Relaxed point defects in ZrSn2O6 (Pbcn)

Each is one defect in a periodic cell, named by the atoms that it adds and removes. Nearby atoms may have rearranged, and its site needn't be the most stable one. Unless it was free, the lattice is the bulk crystal's, which may come from another functional.

One interstitial Zr atom (O96Sn32Zr17, charge +4), loosely relaxed in r2SCAN:
145
Lattice="0 -11.4677 0 0 -5.7338 10.4882 -14.4812 0 0" pbc="T T T"
O -5.879 -6.313 0.324
O -1.097 -6.286 0.293
O -1.297 -3.377 0.347
O -6.147 -9.189 0.408
O -1.328 -9.166 0.358
O -6.133 -3.441 0.391
O -5.929 -0.576 0.353
O -1.119 -0.565 0.403
O -10.979 -9.184 0.472
O -10.777 -6.304 0.463
O -10.914 -3.439 0.529
O -10.78 -0.573 0.488
Sn -2.418 -7.555 1.181
Sn -4.819 -4.745 1.203
Sn -4.844 -10.486 1.255
Zr -14.461 -10.403 1.314
Zr -7.256 -7.519 1.272
Zr -14.43 -4.675 1.281
Zr -7.255 -1.822 1.345
Sn -2.45 -1.823 1.274
Sn -9.694 -10.479 1.362
Sn -12.029 -7.607 1.353
Sn -9.656 -4.761 1.39
Sn -12.016 -1.871 1.41
O -3.568 -9.138 2.084
O -3.674 -6.286 2.126
O -3.535 -3.452 2.086
O -13.381 -12.054 2.191
O -3.696 -12.008 2.215
O -8.404 -9.139 2.156
O -13.351 -6.308 2.161
O -8.341 -3.454 2.213
O -8.553 -11.995 2.305
O -13.164 -9.126 2.31
O -8.562 -6.289 2.3
O -13.159 -3.414 2.316
O -1.317 -7.97 2.91
O -5.889 -5.116 2.926
O -5.885 -10.838 3.01
O -6.159 -7.968 2.985
O -1.07 -5.163 2.969
O -1.349 -2.288 2.954
O -6.133 -2.245 3.041
O -10.762 -10.834 3.086
O -1.108 -10.849 3.059
O -10.993 -7.92 3.124
O -10.766 -5.094 3.095
O -10.952 -2.224 3.125
Sn -2.448 -9.488 3.717
Zr -14.441 -12.557 3.847
Zr -7.341 -9.588 3.823
Sn -4.818 -6.702 3.812
Sn -2.455 -3.922 3.753
Sn -4.83 -12.44 3.886
Zr -14.403 -6.768 3.888
Zr -7.24 -3.906 3.922
Sn -9.66 -12.411 4.004
Sn -11.992 -9.523 3.966
Sn -9.679 -6.643 3.991
Sn -12.033 -3.817 4.001
O -3.529 -13.775 4.737
O -13.303 -10.901 4.737
O -3.493 -7.996 4.744
O -8.343 -13.72 4.822
O -8.419 -7.976 4.82
O -13.325 -5.173 4.817
O -3.699 -5.171 4.766
O -13.169 -13.747 4.925
O -8.578 -10.84 4.906
O -3.707 -10.786 4.861
O -8.567 -5.131 4.944
O -13.25 -8.168 5.067
O -6.219 -9.063 5.518
O -5.946 -6.338 5.506
O -1.317 -3.651 5.478
O -1.142 -12.237 5.65
O -5.93 -12.048 5.593
O -1.357 -9.361 5.621
O -1.031 -6.42 5.615
O -6.13 -3.479 5.644
O -10.768 -12.057 5.714
O -10.783 -6.304 5.705
O -10.958 -3.459 5.72
O -11.03 -9.245 5.782
Sn -2.457 -13.81 6.46
Zr -2.392 -10.963 6.504
Sn -5.232 -10.377 6.504
Zr -13.997 -10.236 6.459
Zr -7.334 -7.493 6.528
Sn -2.436 -7.548 6.45
Sn -4.88 -4.845 6.456
Sn -12.024 -13.36 6.609
Zr -7.288 -13.361 6.562
Sn -9.665 -10.5 6.624
Zr -14.4 -4.764 6.565
Sn -9.693 -4.739 6.633
Sn -11.976 -7.574 6.667
O -3.703 -12.236 7.327
O -3.554 -9.365 7.321
O -13.345 -11.966 7.381
O -8.316 -9.208 7.42
O -3.784 -6.413 7.372
O -3.578 -15.119 7.458
O -13.176 -14.869 7.533
O -8.361 -14.936 7.467
O -8.577 -12.058 7.521
O -13.346 -6.322 7.486
O -8.615 -6.294 7.549
O -13.125 -9.021 7.698
O -1.123 -10.728 8.093
O -1.349 -13.759 8.173
O -6.121 -8.022 8.196
O -1.413 -7.969 8.182
O -5.966 -5.178 8.177
O -1.104 -5.135 8.248
O -10.968 -13.699 8.342
O -6.121 -13.736 8.261
O -5.944 -10.899 8.265
O -10.769 -10.832 8.345
O -10.807 -5.112 8.333
O -10.889 -7.978 8.367
Zr -14.435 -12.492 9.131
Sn -4.822 -12.465 9.12
Sn -4.872 -6.692 9.116
Sn -2.415 -15.359 9.177
Sn -12.057 -15.278 9.234
Zr -7.244 -15.348 9.191
Sn -9.678 -12.412 9.236
Zr -7.302 -9.556 9.215
Sn -2.442 -9.449 9.218
Zr -14.46 -6.769 9.208
Sn -11.964 -9.527 9.32
Sn -9.684 -6.647 9.269
O -3.735 -16.615 10.036
O -3.508 -13.723 9.977
O -3.688 -10.85 9.954
O -13.388 -10.825 10.005
O -3.568 -7.951 10.044
O -13.399 -16.564 10.073
O -13.167 -13.707 10.133
O -8.346 -13.698 10.053
O -8.343 -7.945 10.08
O -8.593 -16.571 10.154
O -8.573 -10.863 10.162
O -13.119 -7.984 10.206

One interstitial Zr atom (O96Sn32Zr17, charge +3, atomic moments summing to 0.9 μB), loosely relaxed in r2SCAN:
145
Lattice="0 -11.4677 0 0 -5.7338 10.4882 -14.4812 0 0" pbc="T T T"
O -1.105 -6.285 0.305
O -5.936 -0.586 0.321
O -6.157 -9.201 0.407
O -1.321 -9.179 0.36
O -5.855 -6.341 0.354
O -6.134 -3.442 0.398
O -1.281 -3.383 0.377
O -1.103 -0.566 0.409
O -10.97 -9.177 0.466
O -10.777 -6.306 0.462
O -10.915 -3.44 0.522
O -10.79 -0.576 0.495
Sn -4.837 -10.495 1.235
Sn -2.42 -7.566 1.174
Sn -4.803 -4.747 1.2
Zr -14.449 -10.409 1.313
Zr -7.259 -7.521 1.272
Zr -14.426 -4.687 1.289
Sn -2.44 -1.829 1.265
Sn -9.706 -10.481 1.366
Sn -12.03 -7.614 1.352
Sn -9.662 -4.758 1.392
Sn -12.027 -1.878 1.416
Zr -7.24 -1.809 1.358
O -3.565 -9.138 2.065
O -3.664 -6.29 2.128
O -3.527 -3.454 2.093
O -13.389 -12.072 2.219
O -3.722 -12.039 2.162
O -8.419 -9.134 2.151
O -13.349 -6.315 2.164
O -8.337 -3.451 2.21
O -8.558 -11.992 2.308
O -13.153 -9.139 2.306
O -8.567 -6.285 2.299
O -13.143 -3.436 2.305
O -1.304 -7.95 2.897
O -5.883 -5.119 2.925
O -5.905 -10.854 2.973
O -1.079 -10.831 3.04
O -6.162 -7.972 2.982
O -1.066 -5.144 2.983
O -1.357 -2.264 2.967
O -6.129 -2.249 3.046
O -10.774 -10.835 3.092
O -10.999 -7.923 3.121
O -10.768 -5.088 3.099
O -10.947 -2.228 3.122
Sn -2.423 -9.468 3.691
Zr -7.344 -9.605 3.808
Sn -4.806 -6.711 3.813
Sn -2.453 -3.9 3.775
Zr -0.003 -12.517 3.893
Sn -4.811 -12.434 3.877
Zr -14.406 -6.752 3.895
Zr -7.235 -3.915 3.922
Sn -9.662 -12.412 4.009
Sn -12.01 -9.527 3.982
Sn -9.694 -6.643 3.99
Sn -12.037 -3.806 4.005
O -3.597 -10.849 4.652
O -3.528 -13.777 4.762
O -8.351 -13.731 4.822
O -13.333 -10.883 4.781
O -8.435 -7.97 4.807
O -3.487 -7.993 4.751
O -13.32 -5.162 4.816
O -3.695 -5.167 4.76
O -13.171 -13.729 4.917
O -8.582 -10.844 4.902
O -13.244 -8.141 5.043
O -8.563 -5.143 4.951
O -6.288 -9.045 5.496
O -5.935 -6.333 5.507
O -1.283 -3.623 5.476
O -5.95 -12.058 5.568
O -1.389 -9.34 5.612
O -1.029 -6.402 5.619
O -6.132 -3.488 5.642
O -1.205 -12.161 5.693
O -10.784 -12.043 5.707
O -10.792 -6.299 5.71
O -10.951 -3.447 5.716
O -10.985 -9.214 5.752
Sn -2.399 -13.774 6.482
Zr -2.635 -10.869 6.47
Zr -14.14 -10.285 6.497
Zr -7.348 -7.471 6.5
Sn -2.406 -7.547 6.485
Sn -4.858 -4.834 6.457
Sn -12.029 -13.352 6.605
Zr -7.276 -13.363 6.557
Sn -9.666 -10.497 6.62
Sn -5.371 -10.335 6.581
Zr -14.397 -4.761 6.569
Sn -9.698 -4.739 6.631
Sn -11.986 -7.595 6.652
O -3.529 -15.132 7.436
O -3.614 -12.35 7.417
O -13.366 -11.998 7.393
O -8.321 -9.207 7.421
O -3.442 -9.19 7.433
O -3.759 -6.387 7.375
O -13.151 -14.883 7.52
O -8.36 -14.944 7.465
O -8.593 -12.073 7.5
O -13.33 -6.328 7.479
O -13.103 -9.089 7.649
O -8.625 -6.298 7.558
O -1.19 -10.767 8.083
O -1.29 -13.817 8.198
O -6.109 -8.05 8.168
O -1.304 -7.954 8.2
O -5.967 -5.195 8.166
O -6.113 -13.762 8.257
O -10.963 -13.693 8.335
O -6.047 -10.967 8.339
O -10.764 -10.832 8.344
O -10.805 -5.103 8.338
O -1.08 -5.142 8.253
O -10.902 -7.978 8.365
Zr -14.46 -12.491 9.13
Sn -4.817 -12.485 9.13
Sn -4.856 -6.714 9.097
Zr -7.24 -15.365 9.183
Sn -2.406 -15.373 9.17
Sn -12.05 -15.262 9.231
Sn -9.672 -12.412 9.232
Zr -7.325 -9.534 9.232
Sn -2.384 -9.447 9.225
Zr -14.439 -6.752 9.216
Sn -11.974 -9.535 9.312
Sn -9.698 -6.644 9.274
O -3.696 -10.837 9.943
O -3.736 -16.62 10.019
O -8.339 -13.697 10.043
O -3.504 -13.745 9.981
O -13.398 -10.82 10.001
O -3.539 -7.949 10.039
O -13.367 -16.555 10.079
O -13.163 -13.698 10.128
O -8.355 -7.931 10.097
O -8.605 -16.569 10.157
O -8.576 -10.864 10.166
O -13.109 -7.987 10.196

One interstitial Sn atom (O96Sn33Zr16, charge +4), loosely relaxed in r2SCAN:
145
Lattice="0 -11.4677 0 0 -5.7338 10.4882 -14.4812 0 0" pbc="T T T"
O -1.369 -3.466 0.317
O -6.141 -3.44 0.304
O -6.119 -9.184 0.408
O -1.313 -9.199 0.364
O -5.906 -6.325 0.364
O -1.092 -6.342 0.416
O -1.109 -0.597 0.393
O -5.95 -0.526 0.354
O -10.941 -9.196 0.493
O -10.748 -6.337 0.473
O -10.943 -3.455 0.465
O -10.802 -0.591 0.531
Sn -4.82 -4.71 1.184
Sn -2.424 -1.9 1.208
Zr -14.461 -10.447 1.346
Sn -4.792 -10.446 1.277
Zr -7.26 -7.56 1.319
Sn -2.396 -7.639 1.259
Zr -14.47 -4.664 1.274
Zr -7.294 -1.831 1.286
Sn -9.696 -10.49 1.415
Sn -12.028 -7.634 1.365
Sn -9.696 -4.766 1.357
Sn -12.06 -1.911 1.395
O -3.71 -12.075 2.09
O -3.669 -6.288 2.089
O -3.566 -3.441 2.13
O -13.378 -12.073 2.215
O -8.323 -9.216 2.209
O -3.548 -9.161 2.22
O -13.32 -6.291 2.155
O -8.373 -3.464 2.161
O -8.569 -12.044 2.313
O -13.174 -9.143 2.311
O -8.56 -6.287 2.312
O -13.157 -3.44 2.303
O -5.923 -5.118 2.916
O -1.348 -2.27 2.927
O -5.89 -10.903 2.962
O -1.104 -10.868 3.04
O -1.376 -7.983 3.029
O -1.082 -5.117 2.987
O -6.171 -2.31 2.976
O -10.767 -10.839 3.128
O -10.956 -7.986 3.089
O -6.126 -7.996 3.07
O -10.73 -5.075 3.126
O -10.954 -2.244 3.101
Sn -4.789 -6.633 3.718
Sn -4.787 -12.536 3.769
Zr -14.38 -6.739 3.823
Sn -2.422 -3.852 3.818
Zr -14.476 -12.529 3.926
Zr -7.258 -9.693 3.871
Sn -2.416 -9.609 3.888
Zr -7.324 -3.913 3.887
Sn -9.686 -12.43 4.005
Sn -12.06 -9.557 4.009
Sn -9.726 -6.675 3.974
Sn -12.04 -3.797 3.995
O -3.707 -10.936 4.736
O -8.395 -13.785 4.82
O -3.544 -13.794 4.773
O -13.373 -10.873 4.824
O -8.412 -8.05 4.755
O -13.307 -5.126 4.821
O -3.748 -5.144 4.752
O -13.153 -13.753 4.949
O -8.545 -10.89 4.931
O -13.145 -7.989 4.91
O -3.552 -7.938 4.889
O -8.473 -5.312 5.061
O -5.922 -12.248 5.493
O -1.027 -6.212 5.517
O -1.297 -3.482 5.513
O -1.108 -12.098 5.642
O -1.301 -9.211 5.581
O -5.884 -6.509 5.622
O -6.212 -3.564 5.613
O -10.766 -12.079 5.723
O -6.062 -9.369 5.687
O -10.951 -9.205 5.719
O -10.935 -3.457 5.71
O -10.707 -6.384 5.776
Sn -2.365 -13.452 6.463
Sn -4.788 -10.908 6.465
Sn -4.84 -8.033 6.498
Sn -2.001 -7.549 6.484
Zr -7.708 -7.423 6.484
Sn -4.807 -4.678 6.452
Zr -14.393 -4.644 6.53
Sn -12.028 -13.365 6.637
Zr -7.318 -13.373 6.565
Zr -14.428 -10.519 6.565
Sn -9.702 -10.516 6.612
Sn -12.057 -7.647 6.628
Sn -9.738 -4.731 6.668
O -3.569 -9.371 7.29
O -3.687 -6.544 7.318
O -3.454 -15.031 7.378
O -3.676 -12.255 7.448
O -8.376 -9.136 7.397
O -13.413 -6.363 7.421
O -8.368 -14.946 7.487
O -13.361 -12.091 7.472
O -8.55 -12.025 7.537
O -13.147 -9.208 7.523
O -13.107 -14.919 7.552
O -8.601 -6.194 7.687
O -6.087 -7.891 8.1
O -6.136 -13.76 8.249
O -1.279 -13.792 8.184
O -5.899 -10.921 8.189
O -1.126 -5.173 8.201
O -5.826 -5.124 8.178
O -10.914 -13.733 8.338
O -10.757 -10.852 8.346
O -1.135 -10.883 8.256
O -1.305 -8.053 8.257
O -10.953 -7.983 8.348
O -10.828 -5.131 8.369
Sn -2.368 -15.31 9.124
Zr -7.276 -9.658 9.141
Sn -2.438 -9.608 9.109
Zr -7.257 -15.384 9.211
Sn -4.823 -12.512 9.172
Zr 0 -12.496 9.198
Sn -9.666 -12.429 9.24
Sn -12.045 -9.561 9.238
Zr -14.424 -6.71 9.215
Sn -4.81 -6.603 9.229
Sn -12.037 -15.27 9.272
Sn -9.753 -6.681 9.321
O -3.675 -16.573 10.043
O -3.505 -13.765 10.039
O -3.736 -10.873 9.975
O -8.319 -7.972 9.998
O -3.556 -8.001 9.956
O -13.379 -16.57 10.079
O -8.323 -13.717 10.078
O -8.554 -10.863 10.139
O -13.382 -10.845 10.052
O -8.602 -16.6 10.203
O -13.13 -13.725 10.154
O -13.15 -8.013 10.167

One interstitial Sn atom (O96Sn33Zr16, charge +2), loosely relaxed in r2SCAN:
145
Lattice="0 -11.4677 0 0 -5.7338 10.4882 -14.4812 0 0" pbc="T T T"
O -1.316 -9.17 0.303
O -5.917 -6.292 0.299
O -1.298 -3.421 0.307
O -5.891 -0.521 0.333
O -6.102 -9.184 0.425
O -1.106 -6.338 0.389
O -10.931 -3.441 0.422
O -1.132 -0.589 0.415
O -10.92 -9.18 0.472
O -10.752 -6.343 0.53
O -6.089 -3.441 0.479
O -10.811 -0.56 0.504
Sn -2.423 -7.639 1.214
Sn -4.765 -4.768 1.228
Sn -4.803 -10.471 1.29
Zr -0.032 -10.442 1.3
Zr -7.201 -7.568 1.325
Zr -0.002 -4.696 1.258
Sn -2.428 -1.894 1.264
Zr -7.193 -1.81 1.315
Sn -9.661 -10.449 1.417
Sn -12.068 -7.612 1.367
Sn -9.669 -4.726 1.351
Sn -12.062 -1.906 1.364
O -3.721 -12.061 2.147
O -3.682 -6.335 2.104
O -3.532 -3.452 2.132
O -13.385 -12.082 2.195
O -8.601 -12.081 2.206
O -13.148 -9.201 2.198
O -3.529 -9.183 2.151
O -13.397 -6.325 2.19
O -8.341 -3.462 2.21
O -8.326 -9.187 2.286
O -8.539 -6.285 2.269
O -13.158 -3.46 2.261
O -1.344 -8.008 2.924
O -5.878 -5.132 2.915
O -1.109 -10.85 3.023
O -5.921 -10.849 2.985
O -1.135 -5.059 2.982
O -1.347 -2.246 2.959
O -10.766 -10.852 3.114
O -10.978 -7.973 3.091
O -6.136 -7.973 3.054
O -10.795 -5.116 3.068
O -10.96 -2.291 3.07
O -6.156 -2.24 3.062
Sn -4.759 -6.69 3.809
Sn -2.454 -3.792 3.842
Zr -14.469 -12.499 3.918
Sn -9.641 -12.492 3.92
Sn -4.815 -12.417 3.87
Sn -12.138 -9.579 3.906
Sn -2.427 -9.559 3.863
Zr -0.105 -6.668 3.86
Sn -9.681 -6.649 3.905
Zr -7.234 -3.929 3.908
Zr -7.214 -9.617 4.009
Sn -12.083 -3.842 3.981
O -3.51 -7.974 4.748
O -3.669 -5.124 4.733
O -8.353 -13.779 4.846
O -3.564 -13.727 4.767
O -8.496 -10.996 4.813
O -13.403 -10.88 4.806
O -3.708 -10.855 4.759
O -13.369 -8.023 4.761
O -13.181 -13.79 4.915
O -8.412 -7.948 4.947
O -13.367 -5.152 4.863
O -8.642 -5.135 4.894
O -5.888 -6.232 5.45
O -10.804 -12.259 5.638
O -1.125 -12.093 5.627
O -5.906 -12.043 5.592
O -1.352 -9.223 5.591
O -6.116 -3.481 5.628
O -1.365 -3.451 5.555
O -11.287 -9.149 5.668
O -6.028 -9.096 5.69
O -1.12 -6.326 5.657
O -11.007 -3.592 5.731
O -10.721 -6.577 5.805
Sn -4.76 -4.746 6.434
Zr -7.198 -13.366 6.527
Sn -2.451 -13.365 6.465
Sn -4.777 -10.51 6.491
Zr -0.042 -10.509 6.536
Sn -12.444 -7.629 6.489
Sn -2.424 -7.645 6.474
Sn -12.086 -13.47 6.64
Sn -9.734 -10.89 6.631
Sn -9.582 -8.287 6.608
Sn -9.671 -4.783 6.635
Zr -0.06 -4.668 6.551
Zr -6.726 -7.433 6.838
O -3.735 -6.354 7.348
O -3.546 -14.935 7.391
O -13.385 -12.121 7.427
O -3.696 -12.078 7.384
O -3.505 -9.216 7.382
O -8.286 -15.058 7.468
O -8.628 -6.53 7.464
O -13.435 -6.287 7.491
O -13.169 -14.974 7.572
O -8.57 -12.244 7.601
O -13.237 -9.193 7.565
O -7.901 -9.018 7.561
O -6.007 -5.34 8.063
O -1.321 -13.746 8.151
O -5.898 -10.91 8.184
O -10.894 -8 8.238
O -1.342 -7.983 8.192
O -10.919 -13.821 8.323
O -6.094 -13.788 8.273
O -1.109 -10.872 8.274
O -1.138 -5.124 8.275
O -10.872 -11.035 8.421
O -10.743 -5.174 8.352
O -5.836 -8.052 8.474
Sn -2.412 -15.257 9.088
Sn -4.795 -12.435 9.094
Sn -2.416 -9.555 9.101
Zr -7.186 -15.375 9.197
Zr -14.476 -12.512 9.167
Sn -12.052 -9.604 9.217
Zr -0.042 -6.764 9.218
Sn -4.665 -6.617 9.189
Sn -12.036 -15.335 9.267
Sn -9.697 -12.523 9.321
Zr -7.141 -9.683 9.282
Sn -9.68 -6.674 9.358
O -3.707 -16.501 10.021
O -3.517 -13.708 9.992
O -3.703 -10.84 9.99
O -3.466 -7.968 10.038
O -13.389 -16.598 10.079
O -8.318 -13.775 10.111
O -13.115 -13.727 10.126
O -13.384 -10.866 10.056
O -8.585 -10.884 10.133
O -13.099 -7.992 10.098
O -8.315 -7.98 10.089
O -8.567 -16.587 10.162

One interstitial Sn atom (O96Sn33Zr16, charge +3, atomic moments summing to 0.9 μB), loosely relaxed in r2SCAN:
145
Lattice="0 -11.4677 0 0 -5.7338 10.4882 -14.4812 0 0" pbc="T T T"
O -1.364 -3.473 0.33
O -6.145 -3.437 0.303
O -6.128 -9.182 0.407
O -1.305 -9.196 0.358
O -5.918 -6.322 0.36
O -1.084 -6.343 0.412
O -1.102 -0.597 0.397
O -5.956 -0.525 0.365
O -10.941 -9.195 0.492
O -10.75 -6.334 0.473
O -10.943 -3.454 0.465
O -10.805 -0.589 0.529
Sn -4.82 -4.708 1.183
Sn -2.426 -1.899 1.211
Zr -14.466 -10.445 1.346
Sn -4.793 -10.443 1.276
Zr -7.261 -7.558 1.316
Sn -2.396 -7.637 1.255
Zr -14.468 -4.668 1.276
Zr -7.291 -1.833 1.286
Sn -9.697 -10.491 1.416
Sn -12.029 -7.633 1.365
Sn -9.691 -4.762 1.355
Sn -12.061 -1.909 1.393
O -3.709 -12.071 2.093
O -3.669 -6.283 2.075
O -3.568 -3.437 2.135
O -13.374 -12.073 2.218
O -8.334 -9.216 2.208
O -3.544 -9.16 2.21
O -13.313 -6.291 2.16
O -8.374 -3.464 2.167
O -8.572 -12.047 2.309
O -13.168 -9.148 2.308
O -8.566 -6.287 2.31
O -13.154 -3.439 2.3
O -5.931 -5.123 2.91
O -1.345 -2.273 2.931
O -5.894 -10.903 2.962
O -1.101 -10.872 3.036
O -1.359 -7.988 3.013
O -1.075 -5.119 2.986
O -6.171 -2.309 2.976
O -10.769 -10.842 3.128
O -10.954 -7.987 3.088
O -6.145 -8.002 3.053
O -10.728 -5.074 3.123
O -10.952 -2.244 3.098
Sn -4.789 -6.642 3.71
Sn -4.784 -12.536 3.772
Zr -14.384 -6.742 3.829
Sn -2.426 -3.859 3.822
Zr 0 -12.526 3.927
Zr -7.253 -9.689 3.872
Sn -2.417 -9.606 3.889
Zr -7.312 -3.914 3.891
Sn -9.683 -12.431 4.003
Sn -12.061 -9.559 4.009
Sn -9.724 -6.675 3.975
Sn -12.038 -3.796 3.993
O -3.706 -10.945 4.735
O -3.751 -5.144 4.749
O -8.398 -13.787 4.819
O -3.543 -13.796 4.775
O -13.367 -10.877 4.827
O -8.42 -8.052 4.754
O -13.294 -5.124 4.82
O -13.149 -13.751 4.944
O -8.548 -10.892 4.927
O -13.135 -7.988 4.905
O -3.557 -7.949 4.856
O -8.474 -5.309 5.057
O -5.93 -12.245 5.491
O -0.996 -6.212 5.518
O -1.29 -3.479 5.514
O -1.103 -12.1 5.645
O -1.277 -9.214 5.568
O -5.896 -6.512 5.624
O -6.214 -3.557 5.615
O -10.767 -12.08 5.72
O -6.077 -9.357 5.684
O -10.95 -9.206 5.718
O -10.933 -3.455 5.709
O -10.707 -6.385 5.776
Sn -2.368 -13.451 6.466
Sn -4.793 -10.906 6.469
Sn -4.816 -8.027 6.499
Sn -1.997 -7.544 6.498
Zr -7.703 -7.428 6.481
Sn -4.811 -4.684 6.467
Zr -14.395 -4.649 6.526
Sn -12.029 -13.365 6.635
Zr -7.313 -13.373 6.565
Zr -14.437 -10.513 6.565
Sn -9.701 -10.518 6.609
Sn -12.057 -7.647 6.627
Sn -9.735 -4.731 6.664
O -3.569 -9.391 7.305
O -3.715 -6.501 7.341
O -3.456 -15.018 7.387
O -8.387 -9.138 7.398
O -13.397 -6.357 7.428
O -13.102 -14.921 7.548
O -8.377 -14.942 7.486
O -3.682 -12.259 7.451
O -13.356 -12.092 7.47
O -8.558 -12.028 7.533
O -13.137 -9.212 7.518
O -8.604 -6.197 7.684
O -6.106 -7.904 8.093
O -1.269 -13.795 8.184
O -5.919 -10.932 8.192
O -1.114 -5.17 8.204
O -5.862 -5.113 8.196
O -6.147 -13.759 8.252
O -10.915 -13.731 8.339
O -10.76 -10.852 8.344
O -1.124 -10.891 8.258
O -1.266 -8.068 8.278
O -10.953 -7.983 8.348
O -10.824 -5.13 8.368
Sn -2.37 -15.311 9.124
Zr -7.271 -9.654 9.134
Sn -2.435 -9.608 9.111
Zr -7.264 -15.382 9.211
Zr -14.479 -12.497 9.193
Sn -4.827 -12.513 9.172
Sn -9.666 -12.425 9.239
Sn -12.045 -9.56 9.238
Zr -14.424 -6.709 9.213
Sn -4.819 -6.603 9.229
Sn -12.038 -15.27 9.27
Sn -9.752 -6.682 9.32
O -3.678 -16.569 10.049
O -3.505 -13.764 10.038
O -3.736 -10.879 9.978
O -8.327 -7.972 10.004
O -3.554 -8.001 9.967
O -13.371 -16.568 10.087
O -8.337 -13.714 10.08
O -8.559 -10.857 10.136
O -13.375 -10.847 10.054
O -8.608 -16.601 10.203
O -13.126 -13.723 10.154
O -13.146 -8.012 10.166

O in place of one Zr atom (O97Sn32Zr15, charge -2), loosely relaxed in r2SCAN:
144
Lattice="0 -11.4677 0 0 -5.7338 10.4882 -14.4812 0 0" pbc="T T T"
O -5.937 -6.317 0.299
O -1.324 -3.326 0.32
O -5.895 -0.591 0.307
O -6.139 -9.214 0.405
O -1.195 -6.151 0.45
O -6.133 -3.475 0.419
O -10.747 -6.371 0.521
O -10.955 -3.512 0.496
O -10.708 -0.646 0.509
O -10.989 -9.242 0.551
O -1.157 -0.533 0.7
Sn -4.798 -10.505 1.207
Sn -2.405 -7.624 1.189
Sn -4.818 -4.803 1.222
Zr -7.237 -7.581 1.316
Zr -14.475 -4.622 1.327
Sn -2.527 -1.972 1.318
Zr -7.24 -1.827 1.311
Sn -9.684 -10.512 1.412
Sn -12.078 -7.651 1.419
Sn -9.671 -4.79 1.398
Sn -12.01 -1.914 1.396
O -1.045 -10.741 1.484
O -3.766 -12.101 2.138
O -3.496 -9.235 2.076
O -3.739 -6.379 2.112
O -8.332 -9.22 2.218
O -13.314 -6.2 2.161
O -8.329 -3.484 2.201
O -3.545 -3.547 2.167
O -13.214 -12.131 2.309
O -8.559 -12.058 2.325
O -8.537 -6.323 2.313
O -13.124 -3.44 2.349
O -13.304 -8.763 2.608
O -1.249 -11.023 2.922
O -5.906 -10.859 2.935
O -1.313 -2.351 2.943
O -6.126 -8 3.031
O -1.424 -7.976 2.962
O -1.06 -5.172 3.028
O -5.908 -5.145 2.954
O -6.144 -2.253 3.029
O -10.763 -10.84 3.14
O -10.876 -7.999 3.12
O -10.735 -5.131 3.131
O -10.879 -2.308 3.115
Zr -14.335 -12.538 3.825
Sn -2.458 -9.527 3.838
Zr -14.341 -6.914 3.798
Sn -4.829 -12.426 3.865
Zr -7.249 -9.642 3.94
Sn -4.798 -6.705 3.859
Zr -7.245 -3.9 3.931
Sn -2.378 -3.905 3.865
Sn -9.697 -12.43 4.032
Sn -12.086 -9.542 4.01
Sn -9.663 -6.702 4.033
Sn -12.023 -3.852 4.03
O -3.535 -13.748 4.699
O -3.718 -10.851 4.731
O -8.341 -13.725 4.835
O -13.378 -10.879 4.832
O -8.318 -7.993 4.844
O -3.554 -8.008 4.786
O -13.324 -5.185 4.822
O -3.707 -5.146 4.751
O -13.128 -13.779 4.94
O -8.574 -10.884 4.942
O -8.563 -5.141 4.936
O -13.132 -8.007 5.053
O -1.114 -12.067 5.524
O -1.338 -9.26 5.545
O -5.918 -12.05 5.568
O -1.051 -6.409 5.573
O -5.908 -6.331 5.573
O -6.13 -3.478 5.643
O -1.339 -3.522 5.576
O -10.936 -9.224 5.737
O -6.13 -9.216 5.651
O -10.929 -3.482 5.745
O -10.783 -12.107 5.764
O -10.744 -6.374 5.776
Sn -2.428 -13.347 6.375
Sn -4.782 -10.485 6.472
Sn -2.36 -7.644 6.48
Zr -14.466 -4.806 6.516
Sn -4.792 -4.773 6.47
Zr -7.25 -13.305 6.552
Zr 0 -10.541 6.577
Zr -7.228 -7.58 6.566
Sn -12.081 -13.403 6.675
Sn -9.696 -10.52 6.65
Sn -12.038 -7.671 6.697
Sn -9.68 -4.782 6.65
O -3.547 -14.918 7.342
O -3.728 -12.077 7.327
O -3.517 -9.193 7.381
O -3.697 -6.351 7.352
O -13.132 -15.001 7.517
O -8.331 -14.957 7.452
O -13.445 -12.158 7.502
O -13.118 -9.285 7.538
O -8.343 -9.223 7.465
O -13.405 -6.409 7.5
O -8.582 -12.074 7.552
O -8.549 -6.335 7.557
O -1.359 -13.677 8.032
O -5.913 -10.853 8.173
O -1.321 -7.956 8.224
O -5.888 -5.124 8.195
O -6.157 -13.707 8.269
O -1.137 -10.878 8.283
O -6.121 -7.98 8.281
O -1.12 -5.112 8.272
O -10.918 -13.766 8.352
O -10.785 -10.877 8.376
O -10.947 -8.016 8.402
O -10.744 -5.12 8.374
Sn -2.41 -15.211 9.051
Sn -4.81 -12.402 9.065
Sn -2.392 -9.522 9.097
Sn -4.769 -6.674 9.083
Zr -7.241 -15.358 9.175
Zr -7.239 -9.624 9.187
Sn -12.07 -15.297 9.286
Zr -0.133 -12.615 9.31
Sn -9.695 -12.438 9.269
Sn -12.098 -9.605 9.283
Sn -9.672 -6.689 9.26
Zr -14.4 -6.587 9.315
O -13.276 -16.665 9.994
O -3.666 -16.558 9.988
O -3.616 -13.707 9.987
O -3.728 -10.811 9.974
O -3.541 -7.971 10.026
O -13.041 -13.652 10.116
O -8.349 -13.726 10.089
O -13.438 -10.871 10.092
O -8.331 -7.982 10.08
O -8.562 -16.596 10.18
O -8.577 -10.867 10.157
O -13.167 -8.045 10.203
O -1.18 -14.429 10.452
